Relaxed structures from a DFT study of these cases:
- an O vacancy with added 2 H near the interface of amorphous HfO2 on amorphous InGa3Zn2O8
- an O vacancy near the interface of amorphous HfO2 on amorphous InGa3Zn2O8

They can include metastable forms and reference structures, such as a clean host or a free molecule. Learned potentials proposed many of the starting structures, and made any amorphous part.

A periodic cell (Ga30H2Hf40In10O159Zn20), relaxed in r2SCAN:
261
Lattice="11 0 0 0 11 0 0 0 25.96" pbc="T T T"
Ga 0.838 4.841 0.24
O 0.637 1.332 0.345
Ga 1.828 9.347 0.537
O 4.299 0.026 0.64
O 4.43 5.839 0.597
O 0.622 7.973 0.754
O 3.493 8.498 0.854
O 10.263 5.819 0.957
Zn 4.827 1.92 1.056
In 9.731 2.431 1.092
O 7.686 9.981 1.313
O 1.843 5.487 1.692
Zn 7.298 0.84 1.761
O 7.124 5.793 1.784
Zn 7.063 7.951 1.803
In 9.775 9.837 1.839
O 1.025 10.349 1.9
Ga 1.412 1.283 2.117
Ga 4.506 9.771 2.072
O 3.168 2.024 2.161
O 6.339 2.515 2.184
O 9.031 7.783 2.25
O 0.597 3.032 2.346
Ga 0.554 6.776 2.281
In 3.518 6.739 2.413
O 9.342 0.877 2.497
Ga 8.91 5.624 2.512
O 8.952 3.736 2.563
Zn 2.636 3.818 2.716
Zn 5.993 4.393 2.702
O 5.235 8.063 2.835
O 5.753 0.007 2.992
O 1.771 7.865 3.109
O 4.231 4.892 3.368
O 3.332 10.163 3.437
O 10.61 5.822 3.557
Zn 4.064 0.984 3.693
Ga 1.519 9.65 3.72
Zn 7.85 2.693 3.764
Ga 0.138 4.061 3.86
O 1.198 0.751 4.038
O 10.341 9.613 3.954
O 8.199 6.077 4.259
In 10.132 0.743 4.55
In 9.09 7.95 4.483
Ga 6.747 10.63 4.472
O 1.875 4.239 4.557
O 7.122 8.865 4.649
Ga 5.45 7.881 4.703
O 6.532 3.695 4.787
O 8.033 0.977 4.942
O 3.461 6.882 4.878
O 10.173 2.965 5.001
O 3.731 1.974 5.235
Ga 3.43 5.04 5.171
Ga 7.234 5.214 5.513
O 1.633 9.311 5.584
O 5.905 6.439 5.708
O 5.91 0.188 6.011
In 1.96 1.231 6.012
Zn 5.131 2.927 6.075
Ga 2.769 8.017 6.131
O 4.588 8.673 6.348
O 9.74 7.909 6.462
O 10.856 0.316 6.573
Zn 0.043 9.304 6.708
Ga 7.478 1.046 6.805
Ga 10.473 3.38 6.779
O 4.111 4.504 6.825
Ga 4.763 10.346 7.145
O 10.528 5.144 7.246
O 7.927 5.171 7.229
O 1.119 2.697 7.259
O 3.062 0.009 7.422
Zn 5.665 7.212 7.417
O 6.349 2.353 7.49
O 9.139 2.286 7.576
Ga 9.133 6.593 7.599
O 2.048 7.446 7.732
O 8.35 10.713 7.817
Ga 9.962 0.606 8.244
Zn 0.951 5.866 8.198
O 7.407 7.608 8.279
In 7.738 3.589 8.623
O 0.404 9.821 8.689
O 5.795 10.394 8.664
Ga 4.228 4.622 8.751
O 4.564 6.6 8.898
Ga 7.479 9.388 8.9
Ga 2.221 10.309 8.914
Zn 1.765 2.578 8.996
Zn 5.454 1.521 9.132
O 3.781 2.829 9.164
O 10.216 6.875 9.203
Ga 2.87 7.366 9.468
O 2.354 5.434 9.562
O 3.49 9.155 9.616
O 6.046 4.561 9.651
O 1.975 0.746 10.008
O 7.199 1.978 9.99
Ga 10.744 8.644 10.004
O 9.894 0.995 10.093
In 6.351 6.623 10.192
O 8.982 9.278 10.183
O 8.868 4.146 10.449
O 6.463 8.821 10.547
O 1.356 7.826 10.637
O 1.023 3.089 10.708
Ga 9.564 5.864 10.66
Ga 4.904 9.894 10.683
O 4.916 0.726 10.835
Ga 8.266 0.893 11.021
Zn 0.48 0.435 11.153
In 3.339 1.96 11.213
Ga 1.763 4.724 11.27
O 8.16 6.816 11.263
Zn 7.072 3.453 11.366
O 3.45 4.014 11.691
O 0.008 5.355 11.684
Ga 7.999 8.736 11.744
O 5.047 6.743 11.853
O 0.129 9.618 11.932
In 10.156 3.127 11.959
O 7.796 10.621 12.277
O 4.561 9.435 12.433
O 8.154 2.112 12.502
Ga 4.575 5.148 12.473
Ga 1.141 8.062 12.524
O 10.848 1.289 12.826
O 6.142 4.186 12.824
O 2.726 0.946 12.939
O 2.152 6.384 12.902
Zn 5.69 8.078 13.195
O 1.267 3.709 13.317
O 10.601 7.401 13.451
O 7.599 8.211 13.475
Zn 10.299 10.399 13.468
Zn 3.417 10.248 13.62
O 9.691 4.219 13.777
Hf 0.292 5.512 13.837
Hf 7.39 0.768 14.068
Hf 1.418 1.922 14.069
O 2.091 8.668 14.135
O 4.33 5.255 14.382
Zn 8.899 7.313 14.557
O 5.66 2.037 14.664
Hf 3.17 6.941 14.724
Hf 5.862 4.028 14.782
O 8.899 10.633 14.79
O 4.925 7.946 14.995
O 0.553 10.927 15.115
O 8.38 2.099 15.336
O 6.089 10.63 15.286
O 1.687 5.643 15.386
O 2.856 2.329 15.532
O 7.408 4.997 15.497
O 0.107 2.396 15.645
O 10.111 5.905 15.626
O 3.337 10.549 15.554
Hf 9.32 3.941 15.78
Hf 9.89 0.843 16.116
Hf 4.557 1.02 16.086
Hf 1.578 9.51 16.156
O 7.855 7.648 16.291
Hf 6.134 8.887 16.429
O 2.674 7.673 16.64
O 10.972 8.132 16.68
O 5.168 4.062 16.89
H 4.386 4.622 17.048
Hf 1.779 3.007 17.149
O 0.012 4.155 17.149
Hf 0.709 6.245 17.066
Hf 7.109 5.865 17.476
O 10.179 10.409 17.525
O 5.951 1.251 17.572
O 8.483 4.346 17.631
O 5.451 7.159 17.564
Hf 9.188 8.54 17.757
O 7.538 9.754 17.809
O 9.489 1.868 17.894
O 3.516 1.969 17.918
O 2.205 10.116 17.902
O 2.273 4.839 18.005
O 4.986 9.694 17.963
O 1.031 1.709 18.463
Hf 3.693 8.071 18.47
O 8.285 6.897 18.705
Hf 5.326 2.828 18.782
Hf 10.011 3.681 18.925
O 10.763 5.826 18.907
H 6.262 4.732 18.962
O 1.679 7.551 19.014
Hf 6.447 10.949 19.206
Hf 2.702 0.532 19.316
Hf 10.12 0.458 19.265
O 10.149 8.512 19.535
O 6.969 2.163 19.769
O 3.846 6.435 19.751
Hf 1.76 5.648 19.91
O 4.679 0.996 19.954
O 3.275 9.461 20.103
O 8.385 10.826 20.088
O 0.713 3.913 20.246
O 8.794 4.569 20.228
O 0.833 10.854 20.215
O 9.876 2.114 20.479
O 4.488 3.59 20.45
Hf 9.469 6.525 20.467
Hf 0.984 8.819 20.549
O 6.165 9.806 20.932
O 2.421 1.789 21.047
Hf 7.599 3.295 21.335
O 0.395 6.84 21.264
O 8.073 7.726 21.304
Hf 4.589 5.431 21.439
Hf 0.574 2.343 21.551
O 6.6 4.988 21.836
O 2.53 5.532 21.774
Hf 8.15 9.663 21.816
Hf 4.371 9.128 21.883
O 10.31 9.523 21.921
Hf 4.223 2.082 22.038
O 5.286 7.267 22.072
O 2.282 8.452 22.158
O 9.123 5.716 22.439
O 4.213 0.048 22.497
O 6.226 2.196 22.51
O 8.67 2.88 22.981
O 4.202 4.014 22.967
Hf 7.27 6.702 22.961
O 0.441 3.529 23.116
Hf 1.57 6.783 23.116
O 0.464 0.96 23.193
O 7.29 8.708 23.5
O 8.712 10.783 23.485
Hf 10.698 10.176 23.766
O 3.15 1.756 23.998
Hf 9.601 4.453 23.959
O 0.252 8.199 23.95
O 4.293 9.011 23.992
O 3.138 6.413 24.29
Hf 7.098 2.208 24.446
O 5.835 5.964 24.422
O 0.297 5.807 24.546
O 6.072 0.32 24.643
Hf 3.909 10.918 24.577
Hf 1.25 2.223 24.658
O 8.504 6.44 24.73
Hf 4.128 4.522 24.913
O 1.901 10.282 24.915
O 8.016 3.903 25.157
Hf 7.516 10.004 25.172
Hf 4.664 7.502 25.306
O 5.41 3.011 25.414
Hf 10.157 7.376 25.448
O 10.659 3.495 25.518
O 2.306 3.851 25.48
O 9.621 9.431 25.523
O 8.227 1.23 25.843
Zn 7.104 5.434 25.891
O 6.342 8.376 25.935

A periodic cell (Ga30H2Hf40In10O159Zn20), relaxed in r2SCAN:
261
Lattice="11 0 0 0 11 0 0 0 25.96" pbc="T T T"
Ga 0.829 4.846 0.225
O 0.631 1.326 0.33
Ga 1.816 9.326 0.549
O 4.407 5.816 0.562
O 4.309 0.022 0.653
O 0.633 7.935 0.727
O 3.494 8.493 0.843
O 10.249 5.809 0.949
Zn 4.818 1.934 1.045
In 9.717 2.43 1.091
O 7.654 9.976 1.318
O 1.834 5.471 1.683
Zn 7.28 0.839 1.774
O 7.109 5.79 1.779
Zn 7.051 7.939 1.801
In 9.75 9.842 1.845
O 1.004 10.338 1.895
Ga 1.399 1.274 2.112
O 3.155 2.02 2.146
Ga 4.507 9.762 2.083
O 6.323 2.515 2.175
O 9.028 7.779 2.228
O 0.58 3.018 2.345
Ga 0.548 6.764 2.274
In 3.514 6.724 2.4
O 9.325 0.877 2.498
Ga 8.9 5.619 2.504
O 8.934 3.733 2.557
Zn 2.63 3.81 2.713
Zn 5.994 4.382 2.719
O 5.226 8.053 2.832
O 5.744 0.003 3.005
O 1.768 7.861 3.087
O 4.224 4.889 3.362
O 3.318 10.163 3.429
O 10.601 5.815 3.55
Zn 4.057 0.986 3.686
Ga 1.509 9.642 3.719
Zn 7.86 2.69 3.78
Ga 0.133 4.055 3.858
O 1.192 0.744 4.033
O 10.33 9.607 3.951
O 8.189 6.076 4.249
O 1.87 4.237 4.549
In 9.084 7.945 4.481
Ga 6.743 10.625 4.483
In 10.129 0.737 4.555
O 7.114 8.857 4.644
Ga 5.44 7.87 4.704
O 6.53 3.694 4.785
O 8.031 0.973 4.949
O 3.458 6.88 4.876
O 10.163 2.968 5.003
O 3.729 1.981 5.226
Ga 3.426 5.036 5.171
Ga 7.236 5.211 5.516
O 1.626 9.295 5.578
O 5.904 6.433 5.712
O 5.909 0.189 6.019
In 1.961 1.231 6.008
Zn 5.128 2.923 6.084
Ga 2.769 8.011 6.137
O 4.587 8.669 6.349
O 9.741 7.903 6.458
O 10.86 0.313 6.572
Zn 0.042 9.298 6.711
Ga 7.48 1.045 6.814
Ga 10.472 3.383 6.783
O 4.106 4.502 6.824
O 7.94 5.166 7.225
Ga 4.764 10.341 7.152
O 1.118 2.693 7.257
O 10.537 5.144 7.259
O 3.061 0.003 7.411
Zn 5.674 7.214 7.42
O 6.353 2.354 7.495
O 9.142 2.285 7.58
Ga 9.139 6.593 7.604
O 2.049 7.444 7.737
O 8.356 10.713 7.822
Ga 9.971 0.607 8.246
Zn 0.954 5.865 8.223
O 7.417 7.607 8.278
In 7.743 3.591 8.634
O 0.404 9.822 8.688
O 5.803 10.395 8.664
Ga 4.237 4.628 8.755
O 4.572 6.606 8.898
Ga 7.485 9.386 8.903
Ga 2.223 10.308 8.909
Zn 1.781 2.586 8.989
Zn 5.466 1.528 9.143
O 3.793 2.832 9.158
O 10.224 6.884 9.206
Ga 2.877 7.368 9.471
O 6.054 4.568 9.639
O 2.369 5.44 9.574
O 3.498 9.157 9.601
O 1.985 0.747 9.997
O 7.209 1.986 10.006
Ga 10.748 8.653 10.013
O 9.912 1.002 10.092
In 6.357 6.62 10.199
O 8.986 9.288 10.188
O 8.884 4.15 10.446
O 6.467 8.818 10.544
O 1.365 7.838 10.639
O 1.071 3.091 10.714
Ga 9.579 5.869 10.666
Ga 4.908 9.893 10.677
O 4.916 0.723 10.833
Ga 8.285 0.891 11.022
Zn 0.502 0.44 11.155
In 3.345 1.968 11.211
Ga 1.804 4.73 11.299
O 8.171 6.822 11.258
Zn 7.107 3.451 11.401
O 3.495 4.019 11.688
O 0.03 5.35 11.67
Ga 8 8.742 11.747
In 10.191 3.132 11.944
O 5.065 6.721 11.863
O 0.133 9.629 11.932
O 7.788 10.628 12.277
O 4.55 9.414 12.418
O 8.206 2.105 12.503
Ga 4.654 5.109 12.496
Ga 1.144 8.069 12.527
O 10.876 1.301 12.821
O 2.734 0.945 12.933
O 6.196 4.16 12.865
O 2.159 6.388 12.907
Zn 5.687 8.07 13.197
O 1.299 3.723 13.302
O 10.595 7.4 13.421
O 7.597 8.214 13.471
Zn 10.299 10.418 13.466
Zn 3.424 10.245 13.607
O 9.723 4.226 13.759
Hf 0.307 5.528 13.825
Hf 7.395 0.801 14.066
Hf 1.441 1.939 14.067
O 2.092 8.663 14.139
O 4.357 5.256 14.39
Zn 8.855 7.263 14.549
O 5.672 2.042 14.656
Hf 3.185 6.921 14.733
O 8.905 10.674 14.79
Hf 5.882 4.047 14.884
O 4.92 7.959 14.999
O 0.55 10.938 15.11
O 8.387 2.14 15.341
O 6.096 10.641 15.289
O 7.477 5.102 15.418
O 1.695 5.629 15.394
O 2.892 2.355 15.514
O 3.34 10.562 15.535
O 0.143 2.413 15.646
O 10.125 5.946 15.604
Hf 9.312 3.992 15.756
Hf 9.902 0.877 16.117
Hf 4.571 1.026 16.062
Hf 1.575 9.52 16.129
O 7.823 7.675 16.285
Hf 6.124 8.898 16.44
O 2.655 7.684 16.641
O 10.961 8.171 16.68
O 5.553 4.076 16.919
Hf 0.701 6.283 17.049
Hf 1.814 3.084 17.119
O 0.006 4.19 17.127
Hf 7.023 5.817 17.445
O 10.134 10.439 17.531
O 5.968 1.254 17.572
O 8.479 4.366 17.613
O 5.425 7.22 17.585
Hf 9.144 8.542 17.745
O 9.492 1.886 17.909
O 3.56 2.042 17.9
O 7.506 9.757 17.85
O 2.202 10.16 17.876
O 4.954 9.754 17.981
O 2.216 4.903 18.051
O 1.076 1.794 18.441
Hf 3.67 8.124 18.46
Hf 5.412 2.933 18.601
O 8.25 6.897 18.689
Hf 10.018 3.705 18.894
O 10.743 5.873 18.89
O 1.645 7.62 19.019
H 6.261 4.808 19.07
Hf 6.382 10.97 19.223
Hf 10.057 0.462 19.278
Hf 2.696 0.572 19.274
O 10.105 8.566 19.538
O 6.925 2.262 19.772
O 3.82 6.544 19.802
Hf 1.706 5.721 19.905
O 4.651 1.013 19.998
O 3.228 9.514 20.109
O 8.32 10.882 20.122
H 3.33 3.33 20.218
O 4.242 3.686 20.249
O 8.793 4.588 20.196
O 0.819 10.93 20.209
O 0.69 3.959 20.262
Hf 9.422 6.548 20.427
O 9.856 2.144 20.477
Hf 0.947 8.873 20.549
O 2.447 1.915 21.008
O 6.124 9.804 20.958
Hf 7.626 3.334 21.32
O 0.348 6.882 21.264
O 8.047 7.737 21.311
Hf 0.557 2.363 21.534
Hf 4.55 5.526 21.454
O 6.534 4.983 21.776
O 2.492 5.546 21.767
Hf 8.117 9.674 21.823
Hf 4.322 9.127 21.873
O 10.286 9.57 21.912
Hf 4.241 1.989 22.083
O 5.262 7.287 22.111
O 2.247 8.47 22.157
O 9.06 5.677 22.419
O 4.163 0.024 22.523
O 6.221 2.199 22.479
O 4.184 3.99 22.895
O 8.651 2.874 22.996
Hf 7.265 6.697 22.964
O 0.411 3.526 23.111
Hf 1.53 6.797 23.107
O 0.48 0.958 23.174
O 7.305 8.692 23.516
O 8.689 10.793 23.496
Hf 10.675 10.191 23.769
O 0.201 8.207 23.938
O 3.157 1.74 24.009
Hf 9.579 4.454 23.969
O 4.278 9.003 23.992
O 3.132 6.41 24.244
Hf 7.101 2.192 24.435
O 5.826 5.937 24.398
O 0.273 5.814 24.535
O 6.055 0.311 24.623
Hf 1.238 2.227 24.649
Hf 3.884 10.888 24.619
O 8.493 6.415 24.723
Hf 4.117 4.505 24.857
O 1.888 10.264 24.927
O 8.008 3.883 25.176
Hf 7.496 10.002 25.182
Hf 4.651 7.484 25.297
O 5.399 3.006 25.379
O 2.293 3.858 25.445
O 10.652 3.491 25.515
Hf 10.128 7.381 25.457
O 9.605 9.436 25.536
O 8.208 1.215 25.845
Zn 7.074 5.407 25.892
O 6.331 8.355 25.926

A periodic cell (Ga30H2Hf40In10O159Zn20, charge +4), relaxed in r2SCAN:
261
Lattice="11 0 0 0 11 0 0 0 25.96" pbc="T T T"
O 0.658 1.333 0.345
Ga 0.855 4.843 0.25
O 4.449 5.836 0.604
Ga 1.84 9.355 0.554
O 4.32 0.015 0.653
O 0.614 7.999 0.797
O 3.502 8.494 0.865
O 10.283 5.823 0.963
Zn 4.842 1.907 1.066
In 9.761 2.427 1.098
O 7.708 9.973 1.328
O 1.861 5.485 1.707
Zn 7.314 0.834 1.771
O 7.143 5.789 1.787
Zn 7.077 7.943 1.809
In 9.793 9.822 1.854
O 1.037 10.357 1.925
Ga 1.431 1.28 2.123
Ga 4.519 9.765 2.088
O 3.184 2.015 2.177
O 6.343 2.505 2.215
Ga 0.568 6.77 2.3
O 9.037 7.772 2.285
O 0.614 3.021 2.358
In 3.528 6.736 2.424
O 9.36 0.869 2.506
Ga 8.925 5.609 2.524
O 8.959 3.721 2.565
Zn 2.654 3.813 2.722
Zn 6.003 4.391 2.673
O 5.243 8.055 2.851
O 5.774 10.998 3.004
O 1.784 7.861 3.13
O 4.255 4.882 3.374
O 3.353 10.162 3.459
O 10.622 5.805 3.566
Zn 4.088 0.985 3.701
Ga 1.542 9.647 3.731
Zn 7.847 2.693 3.763
Ga 0.162 4.052 3.87
O 10.327 9.608 3.981
O 1.204 0.741 4.062
O 8.214 6.045 4.283
In 10.135 0.738 4.543
In 9.083 7.93 4.488
Ga 6.753 10.614 4.485
O 1.898 4.224 4.573
Ga 5.458 7.86 4.713
O 7.123 8.852 4.675
O 6.554 3.658 4.841
O 3.482 6.865 4.878
O 8.041 0.959 4.952
O 10.192 2.948 5.003
O 3.741 1.969 5.247
Ga 3.456 5.025 5.176
Ga 7.24 5.191 5.534
O 1.634 9.294 5.591
O 5.915 6.42 5.716
O 5.911 0.183 6.015
In 1.967 1.235 6.001
Zn 5.135 2.91 6.101
Ga 2.768 7.995 6.118
O 4.587 8.653 6.354
O 9.729 7.877 6.467
O 10.844 0.297 6.565
Zn 0.027 9.279 6.675
Ga 7.476 1.042 6.805
Ga 10.459 3.355 6.78
O 4.125 4.5 6.839
Ga 4.76 10.33 7.134
O 1.097 2.654 7.263
O 7.925 5.143 7.259
O 10.517 5.103 7.283
Zn 5.651 7.179 7.421
O 3.06 10.998 7.392
O 6.346 2.328 7.519
O 9.12 2.264 7.57
Ga 9.12 6.572 7.61
O 2.049 7.396 7.708
O 8.333 10.698 7.807
Ga 9.955 0.575 8.221
Zn 0.942 5.841 8.211
O 7.391 7.579 8.275
In 7.729 3.56 8.655
O 0.391 9.794 8.655
O 5.782 10.365 8.662
Ga 4.232 4.612 8.77
O 4.568 6.583 8.916
Ga 7.465 9.36 8.876
Ga 2.203 10.291 8.869
Zn 1.774 2.585 8.982
Zn 5.461 1.507 9.158
O 3.791 2.821 9.153
O 10.202 6.854 9.203
Ga 2.854 7.346 9.444
O 2.368 5.419 9.563
O 3.471 9.132 9.551
O 6.053 4.54 9.681
O 1.964 0.728 9.95
O 7.193 1.972 10.028
Ga 10.726 8.64 9.984
O 9.924 0.982 10.053
O 8.957 9.249 10.129
In 6.331 6.598 10.215
O 8.861 4.124 10.461
O 6.448 8.798 10.542
O 1.34 7.81 10.609
Ga 4.876 9.865 10.634
O 1.114 3.077 10.719
Ga 9.567 5.843 10.666
O 4.888 0.693 10.836
Ga 8.309 0.898 10.999
Zn 0.519 0.398 11.139
In 3.312 1.957 11.185
Ga 1.831 4.739 11.305
O 8.156 6.791 11.252
Zn 7.085 3.457 11.453
O 0.015 5.287 11.649
O 3.505 3.986 11.706
Ga 7.989 8.702 11.708
In 10.215 3.124 11.931
O 5.099 6.619 11.923
O 0.059 9.583 11.874
O 7.975 10.594 12.271
O 4.491 9.328 12.357
O 8.16 2.083 12.506
Ga 1.08 8.035 12.487
Ga 4.663 5.023 12.578
O 2.64 0.88 12.841
O 10.795 1.251 12.773
O 2.133 6.315 12.848
O 6.165 4.034 13.013
Zn 5.671 8.044 13.174
Zn 9.972 10.428 13.24
O 1.249 3.64 13.316
O 10.551 7.326 13.363
O 7.578 8.215 13.452
Zn 3.37 10.207 13.506
O 9.688 4.196 13.757
Hf 0.294 5.465 13.802
Hf 1.379 1.825 14.04
Hf 7.352 0.876 14.077
O 2.01 8.606 14.086
O 4.304 5.19 14.476
Zn 8.872 7.263 14.487
Hf 3.143 6.903 14.677
O 5.62 2.023 14.841
O 8.819 10.684 14.791
Hf 5.823 4.009 15.019
O 4.9 7.899 14.982
O 0.492 10.964 15.117
O 6.05 10.595 15.177
O 8.336 2.145 15.353
O 7.453 5.065 15.409
O 1.67 5.629 15.368
O 3.234 10.486 15.418
O 2.806 2.191 15.52
O 0.074 2.415 15.626
O 10.118 5.912 15.593
Hf 9.334 3.948 15.759
Hf 1.519 9.515 16.047
Hf 4.555 0.802 16.143
Hf 9.852 0.842 16.097
O 7.853 7.65 16.261
Hf 6.124 8.902 16.336
O 2.582 7.65 16.598
O 10.893 8.164 16.669
Hf 0.646 6.312 16.991
Hf 1.731 2.895 17.064
O 0.088 4.18 17.162
O 5.615 4.308 17.269
Hf 7.128 5.938 17.316
O 10.073 10.438 17.538
O 6.013 1.219 17.578
O 8.517 4.451 17.594
O 5.432 7.305 17.627
O 4.804 9.903 17.575
H 3.28 5.086 17.726
Hf 9.125 8.564 17.799
O 9.519 1.938 17.879
O 3.542 1.979 17.893
O 7.431 9.719 17.867
O 2.213 10.044 17.855
O 2.373 4.84 17.96
Hf 3.608 8.349 18.327
O 1.059 1.594 18.375
Hf 5.328 2.787 18.692
O 8.239 6.904 18.703
Hf 10 3.735 18.903
O 10.79 5.874 18.887
H 4.604 6.101 18.962
O 1.751 7.596 19.095
Hf 10.182 0.524 19.239
Hf 6.566 0.052 19.267
Hf 2.742 0.521 19.317
O 10.136 8.505 19.549
O 3.962 6.386 19.635
O 7.012 2.2 19.74
O 4.712 1.024 19.963
Hf 1.699 5.695 19.96
O 3.413 9.542 20.046
O 8.462 10.877 20.108
O 0.766 3.914 20.157
O 8.752 4.6 20.19
O 0.877 10.865 20.211
O 4.672 3.715 20.381
O 9.918 2.171 20.468
Hf 9.438 6.545 20.456
Hf 0.931 8.842 20.59
O 6.223 9.86 20.94
O 2.466 1.84 20.987
O 0.391 6.82 21.278
O 8.091 7.752 21.323
Hf 7.644 3.283 21.358
Hf 0.613 2.366 21.558
Hf 4.643 5.38 21.584
O 2.582 5.622 21.728
Hf 8.186 9.69 21.843
O 6.652 4.987 21.865
Hf 4.427 9.137 21.876
Hf 4.267 2.045 22.02
O 5.307 7.274 22.033
O 10.347 9.522 21.95
O 2.32 8.472 22.102
O 9.141 5.716 22.43
O 4.248 0.056 22.498
O 6.259 2.202 22.505
O 8.719 2.87 22.991
O 4.199 3.979 22.98
Hf 7.311 6.722 22.981
O 0.497 3.563 23.097
Hf 1.599 6.821 23.137
O 0.499 0.981 23.173
O 7.308 8.73 23.506
O 8.75 10.799 23.509
Hf 10.74 10.202 23.801
O 3.177 1.748 23.988
Hf 9.629 4.465 23.961
O 0.315 8.227 23.975
O 4.314 9.012 23.983
O 3.17 6.403 24.275
O 5.843 5.97 24.405
Hf 7.128 2.211 24.463
O 0.329 5.823 24.549
Hf 3.937 10.92 24.59
O 6.096 0.326 24.655
Hf 1.283 2.229 24.663
O 8.532 6.461 24.732
O 1.918 10.295 24.932
Hf 4.151 4.518 24.958
O 8.031 3.923 25.14
Hf 7.541 10.009 25.188
Hf 4.681 7.513 25.313
O 5.433 3.01 25.435
O 10.683 3.498 25.513
O 2.33 3.849 25.502
Hf 10.192 7.381 25.456
O 9.65 9.439 25.54
O 8.243 1.245 25.872
Zn 7.129 5.451 25.886
O 6.361 8.371 25.943
